Relaxed structures: I4/mmm TiGa3(101) on P-3m1 SiTe2(10-10)

6 cells of TiGa3(101) on 4 of SiTe2(10-10), with [1-1-1] along [2-42-3]; the film is strained by −0.1% and −3.6% in the plane and +1.7% along its normal. The learned potential PET-MAD placed the film on the substrate, for up to three pairs of terminations. DFT then relaxed up to 6 Å on each side of the interface, with the rest of the substrate held and the rest of the film rigid, and the same atoms of each slab alone.

The interface (72 Ga, 16 Si, 32 Te and 24 Ti atoms), relaxed in r2SCAN+rVV10:
144
Lattice="7.5718 6.7827 0 -7.5718 6.7827 0 0 0 40.32" pbc="T T F"
Te -0.761 1.323 6.669
Te -4.547 8.105 6.669
Te -0.761 8.105 6.669
Te 3.025 8.105 6.669
Si -6.437 7.429 8.198
Si -2.651 7.429 8.198
Si 1.135 7.429 8.198
Si 4.921 7.429 8.198
Te -3.343 5.193 9.138
Te 0.443 5.193 9.138
Te 4.229 5.193 9.138
Te 0.443 11.975 9.138
Te 1.764 1.764 10.398
Te -2.021 8.546 10.398
Te 1.765 8.546 10.398
Te 5.55 8.546 10.398
Si -3.728 6.726 11.43
Si 0.058 6.726 11.43
Si 3.844 6.726 11.43
Si 0.058 13.508 11.43
Te -5.679 5.172 12.51
Te -1.893 5.172 12.51
Te 1.893 5.172 12.51
Te 5.679 5.172 12.51
Te 0 1.61 13.603
Te -3.786 8.393 13.603
Te 0 8.393 13.603
Te 3.786 8.393 13.603
Si -5.676 6.796 14.644
Si -1.86 6.803 14.573
Si 1.945 6.764 14.607
Si 5.697 6.786 14.594
Te -3.709 5.312 15.923
Te 0.049 5.282 16.002
Te 0.047 12.086 16.121
Te 3.816 5.331 16.192
Te -1.849 8.756 16.628
Te 1.788 1.793 16.777
Te 2.09 8.705 17.339
Si 0.034 7.271 17.547
Si -3.723 7.295 17.568
Si -7.216 6.861 18.178
Si 3.689 6.854 18.263
Te -1.77 1.594 18.427
Te -1.119 10.831 19.448
Te 1.565 3.927 19.484
Te -3.648 4.23 19.536
Te -0.785 6.846 19.886
Ga -3.944 7.356 19.96
Ga 1.859 9.633 20.448
Ga -6.558 6.542 20.607
Ga 3.462 6.586 20.727
Ga -3.04 9.798 20.827
Ga -0.429 3.104 20.897
Ti 4.715 9.043 21.446
Ti 2.174 2.161 21.646
Ti 0.876 5.512 21.636
Ti -0.397 8.986 21.622
Ti 5.922 5.486 21.652
Ti -4.253 5.494 21.799
Ga -0.384 1.067 22.339
Ga -2.84 7.792 22.448
Ga 2.074 7.912 22.413
Ga 0.852 11.355 22.405
Ga 3.39 4.606 22.456
Ga -1.682 4.672 22.492
Ga -0.489 6.948 23.337
Ga 4.647 7.055 23.307
Ga 3.237 10.242 23.315
Ga 0.803 3.559 23.372
Ga -5.535 6.993 23.41
Ga -1.761 10.319 23.379
Ga -1.736 2.624 24.19
Ga 2.041 5.973 24.247
Ga -4.238 9.349 24.221
Ga 0.771 9.378 24.22
Ga -0.481 12.739 24.233
Ga -3.034 5.954 24.287
Ti 0.743 1.613 25.135
Ti -5.555 4.988 25.113
Ti -0.505 4.995 25.137
Ti 4.534 5.03 25.091
Ti -1.765 8.37 25.145
Ti 3.268 8.371 25.13
Ga -3.072 3.986 25.984
Ga 1.996 4.008 25.985
Ga -4.335 7.413 25.998
Ga 0.715 7.413 25.977
Ga 5.772 7.421 25.963
Ga -0.546 10.792 25.99
Ga -0.595 3.027 26.867
Ga -6.905 6.419 26.867
Ga -1.857 6.419 26.867
Ga 3.191 6.419 26.867
Ga -3.119 9.81 26.867
Ga 1.929 9.81 26.867
Ga 1.9 2.04 27.746
Ga -4.41 5.431 27.746
Ga 0.638 5.431 27.746
Ga 5.686 5.431 27.746
Ga -0.624 8.823 27.746
Ga 4.424 8.823 27.746
Ti -0.657 1.064 28.619
Ti -1.919 4.455 28.619
Ti 3.129 4.455 28.619
Ti -3.181 7.846 28.619
Ti 1.867 7.846 28.619
Ti 0.605 11.238 28.619
Ga 0.568 3.472 29.481
Ga -5.742 6.864 29.481
Ga -0.694 6.864 29.481
Ga 4.353 6.864 29.481
Ga -1.956 10.255 29.481
Ga 3.091 10.255 29.481
Ga -1.993 2.49 30.369
Ga -3.255 5.882 30.369
Ga 1.793 5.882 30.369
Ga -4.517 9.273 30.369
Ga 0.531 9.273 30.369
Ga -0.731 12.664 30.369
Ga 0.478 1.496 31.179
Ga -0.783 4.887 31.179
Ga 4.264 4.887 31.179
Ga -2.045 8.278 31.179
Ga 3.002 8.278 31.179
Ga 1.74 11.669 31.179
Ti -3.356 3.905 32.128
Ti 1.692 3.905 32.128
Ti -4.618 7.297 32.128
Ti 0.43 7.297 32.128
Ti 5.478 7.297 32.128
Ti -0.832 10.688 32.128
Ga -1.041 2.858 33.052
Ga -2.303 6.25 33.052
Ga 2.745 6.25 33.052
Ga -3.565 9.641 33.052
Ga 1.483 9.641 33.052
Ga 0.221 13.032 33.052
Ga 1.132 1.748 33.713
Ga -5.178 5.139 33.713
Ga -0.13 5.139 33.713
Ga 4.918 5.139 33.713
Ga -1.392 8.531 33.713
Ga 3.656 8.531 33.713

The strained slab of I4/mmm TiGa3(101) alone (72 Ga and 24 Ti atoms), relaxed in r2SCAN+rVV10:
96
Lattice="7.5718 6.7827 0 -7.5718 6.7827 0 0 0 26.88" pbc="T T F"
Ga -0.142 3.216 6.948
Ga -6.452 6.607 6.948
Ga -1.404 6.607 6.948
Ga 3.644 6.607 6.948
Ga -2.666 9.999 6.948
Ga 2.382 9.999 6.948
Ti 2.17 2.155 7.834
Ti -4.14 5.546 7.834
Ti 0.907 5.546 7.834
Ti 5.955 5.546 7.834
Ti -0.355 8.937 7.834
Ti 4.693 8.937 7.834
Ga -0.453 1.145 8.504
Ga -1.715 4.537 8.504
Ga 3.333 4.537 8.504
Ga -2.977 7.928 8.504
Ga 2.071 7.928 8.504
Ga 0.809 11.319 8.504
Ga 0.712 3.537 9.525
Ga -5.598 6.929 9.525
Ga -0.55 6.929 9.525
Ga 4.498 6.929 9.525
Ga -1.812 10.32 9.525
Ga 3.236 10.32 9.525
Ga -1.756 2.588 10.4
Ga -3.018 5.979 10.4
Ga 2.03 5.979 10.4
Ga -4.28 9.37 10.4
Ga 0.768 9.37 10.4
Ga -0.494 12.762 10.4
Ti 0.752 1.609 11.326
Ti -5.558 5.001 11.326
Ti -0.51 5.001 11.326
Ti 4.537 5.001 11.326
Ti -1.772 8.392 11.326
Ti 3.276 8.392 11.326
Ga -3.049 4.029 12.171
Ga 1.999 4.029 12.171
Ga -4.31 7.421 12.171
Ga 0.737 7.421 12.171
Ga 5.785 7.421 12.171
Ga -0.524 10.812 12.171
Ga -0.579 3.04 13.069
Ga -6.889 6.432 13.069
Ga -1.841 6.432 13.069
Ga 3.207 6.432 13.069
Ga -3.103 9.823 13.069
Ga 1.945 9.823 13.069
Ga 1.916 2.053 13.948
Ga -4.394 5.444 13.948
Ga 0.654 5.444 13.948
Ga 5.702 5.444 13.948
Ga -0.608 8.836 13.948
Ga 4.44 8.836 13.948
Ti -0.641 1.077 14.821
Ti -1.903 4.468 14.821
Ti 3.145 4.468 14.821
Ti -3.165 7.859 14.821
Ti 1.883 7.859 14.821
Ti 0.621 11.251 14.821
Ga 0.584 3.485 15.683
Ga -5.726 6.877 15.683
Ga -0.678 6.877 15.683
Ga 4.37 6.877 15.683
Ga -1.94 10.268 15.683
Ga 3.107 10.268 15.683
Ga -1.977 2.503 16.57
Ga -3.239 5.895 16.57
Ga 1.809 5.895 16.57
Ga -4.501 9.286 16.57
Ga 0.547 9.286 16.57
Ga -0.715 12.677 16.57
Ga 0.494 1.508 17.381
Ga -0.767 4.9 17.381
Ga 4.28 4.9 17.381
Ga -2.029 8.291 17.381
Ga 3.019 8.291 17.381
Ga 1.756 11.682 17.381
Ti -3.34 3.918 18.329
Ti 1.708 3.918 18.329
Ti -4.602 7.31 18.329
Ti 0.446 7.31 18.329
Ti 5.494 7.31 18.329
Ti -0.816 10.701 18.329
Ga -1.025 2.871 19.254
Ga -2.287 6.263 19.254
Ga 2.761 6.263 19.254
Ga -3.549 9.654 19.254
Ga 1.499 9.654 19.254
Ga 0.237 13.045 19.254
Ga 1.148 1.761 19.915
Ga -5.162 5.152 19.915
Ga -0.114 5.152 19.915
Ga 4.934 5.153 19.915
Ga -1.376 8.544 19.915
Ga 3.672 8.544 19.915

The interface (72 Ga, 16 Si, 32 Te and 24 Ti atoms), relaxed in r2SCAN+rVV10:
144
Lattice="7.5718 6.7827 0 -7.5718 6.7827 0 0 0 40.32" pbc="T T F"
Te -0.761 1.323 6.666
Te -4.547 8.105 6.666
Te -0.761 8.105 6.666
Te 3.025 8.105 6.666
Si -6.437 7.429 8.195
Si -2.651 7.429 8.195
Si 1.135 7.429 8.195
Si 4.921 7.429 8.195
Te -3.343 5.193 9.135
Te 0.443 5.193 9.135
Te 4.229 5.193 9.135
Te 0.443 11.975 9.135
Te 1.764 1.764 10.395
Te -2.021 8.546 10.395
Te 1.765 8.546 10.395
Te 5.55 8.546 10.395
Si -3.728 6.726 11.427
Si 0.058 6.726 11.427
Si 3.844 6.726 11.427
Si 0.058 13.508 11.427
Te -5.679 5.172 12.507
Te -1.893 5.172 12.507
Te 1.893 5.172 12.507
Te 5.679 5.172 12.507
Te 0 1.61 13.6
Te -3.786 8.393 13.6
Te 0 8.393 13.6
Te 3.786 8.393 13.6
Si -5.667 6.767 14.595
Si -1.891 6.8 14.632
Si 1.927 6.805 14.628
Si 5.721 6.808 14.624
Te 0.049 5.295 15.97
Te -3.771 5.254 16.055
Te 3.839 5.438 16.102
Te -0.011 12.114 16.15
Te -1.823 1.982 16.597
Te -2.015 8.576 16.839
Te 1.787 8.751 16.777
Te 1.844 1.833 17.49
Si -0.033 7.19 17.679
Si 3.82 7.496 17.743
Si -3.744 6.978 17.927
Si -0.28 0.341 17.952
Te -1.131 3.762 19.344
Te -2.082 10.878 19.494
Te 2.194 5.233 19.576
Te 2.457 10.888 19.572
Ga 4.519 8.54 19.927
Ga 2.167 2.499 20.12
Ga 0.15 7.085 20.083
Ga -3.857 6.691 20.421
Ga 6.498 6.713 20.38
Ga 0.116 9.833 20.544
Ga -1.592 5.655 21.398
Ga -0.172 2.259 21.502
Ga -6.475 5.84 21.476
Ga -2.631 8.986 21.505
Ga 3.747 5.774 21.628
Ga 2.529 8.939 21.66
Ti 1.084 4.737 22.199
Ti -3.989 4.758 22.308
Ti -1.41 11.533 22.287
Ti -0.175 8.049 22.412
Ti 4.963 7.962 22.423
Ti -5.206 8.079 22.36
Ga 3.556 3.699 23.14
Ga -1.497 3.72 23.166
Ga 1.065 10.549 23.164
Ga -0.186 0.33 23.334
Ga 2.27 7.023 23.286
Ga -2.727 7.087 23.31
Ga 1.043 2.794 24.076
Ga -5.271 6.141 24.13
Ga -0.242 6.071 24.09
Ga 3.608 9.549 24.083
Ga -1.49 9.56 24.086
Ga 4.85 6.079 24.181
Ga -1.523 1.775 25.003
Ga -2.792 5.122 25.014
Ga 2.27 5.114 25.018
Ga 0.993 8.548 24.978
Ga -4.056 8.565 24.982
Ga -0.251 11.901 25.011
Ti 3.484 7.559 25.843
Ti -0.305 4.161 25.869
Ti -6.602 7.576 25.869
Ti -1.551 7.564 25.85
Ti -2.828 10.928 25.88
Ti 2.231 10.94 25.86
Ga -2.868 3.177 26.744
Ga 2.18 3.177 26.744
Ga -4.13 6.569 26.744
Ga 0.918 6.569 26.744
Ga 5.966 6.569 26.744
Ga -0.344 9.96 26.744
Ga -0.37 2.2 27.625
Ga -1.632 5.592 27.625
Ga 3.416 5.592 27.625
Ga -2.894 8.983 27.625
Ga 2.154 8.983 27.625
Ga 0.892 12.374 27.625
Ga -4.184 4.604 28.504
Ga 0.863 4.604 28.504
Ga -5.446 7.996 28.504
Ga -0.399 7.996 28.504
Ga 4.649 7.996 28.504
Ga -1.661 11.387 28.504
Ti -1.707 3.625 29.347
Ti 3.341 3.625 29.347
Ti -2.969 7.016 29.347
Ti 2.079 7.016 29.347
Ti 7.127 7.016 29.347
Ti 0.817 10.408 29.347
Ga 0.801 2.651 30.266
Ga -5.509 6.042 30.266
Ga -0.461 6.042 30.266
Ga 4.587 6.042 30.266
Ga -1.723 9.433 30.266
Ga 3.325 9.433 30.266
Ga -1.677 1.7 31.135
Ga -2.939 5.091 31.135
Ga 2.109 5.091 31.135
Ga -4.201 8.482 31.135
Ga 0.847 8.482 31.135
Ga -0.415 11.873 31.135
Ga 0.775 0.698 32.091
Ga -0.487 4.089 32.091
Ga 4.56 4.089 32.091
Ga -1.749 7.48 32.091
Ga 3.298 7.48 32.091
Ga 2.037 10.872 32.091
Ti -3.104 3.092 32.843
Ti 1.944 3.092 32.843
Ti -4.366 6.483 32.843
Ti 0.682 6.483 32.843
Ti 5.73 6.483 32.843
Ti -0.58 9.874 32.843
Ga -0.717 2.065 33.733
Ga -1.979 5.457 33.733
Ga 3.069 5.457 33.733
Ga -3.241 8.848 33.733
Ga 1.807 8.848 33.733
Ga 0.545 12.239 33.733

The strained slab of I4/mmm TiGa3(101) alone (72 Ga and 24 Ti atoms), relaxed in r2SCAN+rVV10:
96
Lattice="7.5718 6.7827 0 -7.5718 6.7827 0 0 0 26.88" pbc="T T F"
Ga -2.075 3.501 6.937
Ga 2.971 3.5 6.936
Ga -3.341 6.89 6.936
Ga 1.709 6.892 6.936
Ga 6.759 6.892 6.937
Ga 0.448 10.283 6.936
Ga 0.069 2.38 7.605
Ga -6.24 5.77 7.605
Ga -1.193 5.772 7.604
Ga 3.855 5.771 7.604
Ga -2.456 9.161 7.605
Ga 2.593 9.162 7.605
Ti -3.922 4.723 8.515
Ti 1.126 4.724 8.514
Ti -5.184 8.116 8.514
Ti -0.136 8.116 8.514
Ti 4.912 8.116 8.514
Ti -1.398 11.507 8.514
Ga -0.182 0.342 9.468
Ga -1.444 3.734 9.468
Ga 3.604 3.734 9.467
Ga -2.706 7.124 9.467
Ga 2.342 7.125 9.467
Ga 1.08 10.516 9.467
Ga 1.047 2.755 10.293
Ga -5.263 6.146 10.293
Ga -0.216 6.146 10.293
Ga 4.832 6.146 10.293
Ga -1.477 9.537 10.293
Ga 3.57 9.537 10.293
Ga -1.542 1.757 11.171
Ga -2.804 5.148 11.171
Ga 2.244 5.148 11.171
Ga -4.065 8.54 11.171
Ga 0.982 8.54 11.171
Ga -0.279 11.931 11.171
Ti -0.311 4.174 12.041
Ti -6.621 7.566 12.041
Ti -1.573 7.566 12.041
Ti 3.474 7.566 12.041
Ti -2.835 10.957 12.041
Ti 2.213 10.957 12.041
Ga -2.874 3.19 12.927
Ga 2.174 3.19 12.927
Ga -4.136 6.581 12.927
Ga 0.911 6.581 12.927
Ga 5.959 6.581 12.927
Ga -0.35 9.972 12.927
Ga -0.376 2.213 13.808
Ga -1.638 5.604 13.808
Ga 3.41 5.604 13.808
Ga -2.9 8.995 13.808
Ga 2.148 8.995 13.808
Ga 0.886 12.387 13.808
Ga -4.191 4.617 14.688
Ga 0.857 4.617 14.688
Ga -5.453 8.008 14.688
Ga -0.405 8.008 14.688
Ga 4.643 8.008 14.688
Ga -1.667 11.399 14.688
Ti -1.713 3.637 15.53
Ti 3.334 3.637 15.53
Ti -2.975 7.028 15.53
Ti 2.072 7.028 15.53
Ti 7.12 7.028 15.53
Ti 0.81 10.42 15.53
Ga 0.794 2.663 16.45
Ga -5.516 6.054 16.45
Ga -0.468 6.054 16.45
Ga 4.58 6.054 16.45
Ga -1.73 9.445 16.45
Ga 3.318 9.445 16.45
Ga -1.684 1.712 17.318
Ga -2.946 5.103 17.318
Ga 2.102 5.103 17.318
Ga -4.208 8.494 17.318
Ga 0.84 8.494 17.318
Ga -0.422 11.886 17.318
Ga 0.768 0.71 18.274
Ga -0.494 4.101 18.274
Ga 4.554 4.101 18.274
Ga -1.756 7.492 18.274
Ga 3.292 7.492 18.274
Ga 2.03 10.884 18.274
Ti -3.111 3.104 19.026
Ti 1.937 3.104 19.026
Ti -4.373 6.495 19.026
Ti 0.675 6.495 19.026
Ti 5.723 6.495 19.026
Ti -0.587 9.887 19.026
Ga -0.723 2.078 19.916
Ga -1.985 5.469 19.916
Ga 3.063 5.469 19.916
Ga -3.247 8.86 19.916
Ga 1.801 8.86 19.916
Ga 0.539 12.252 19.916
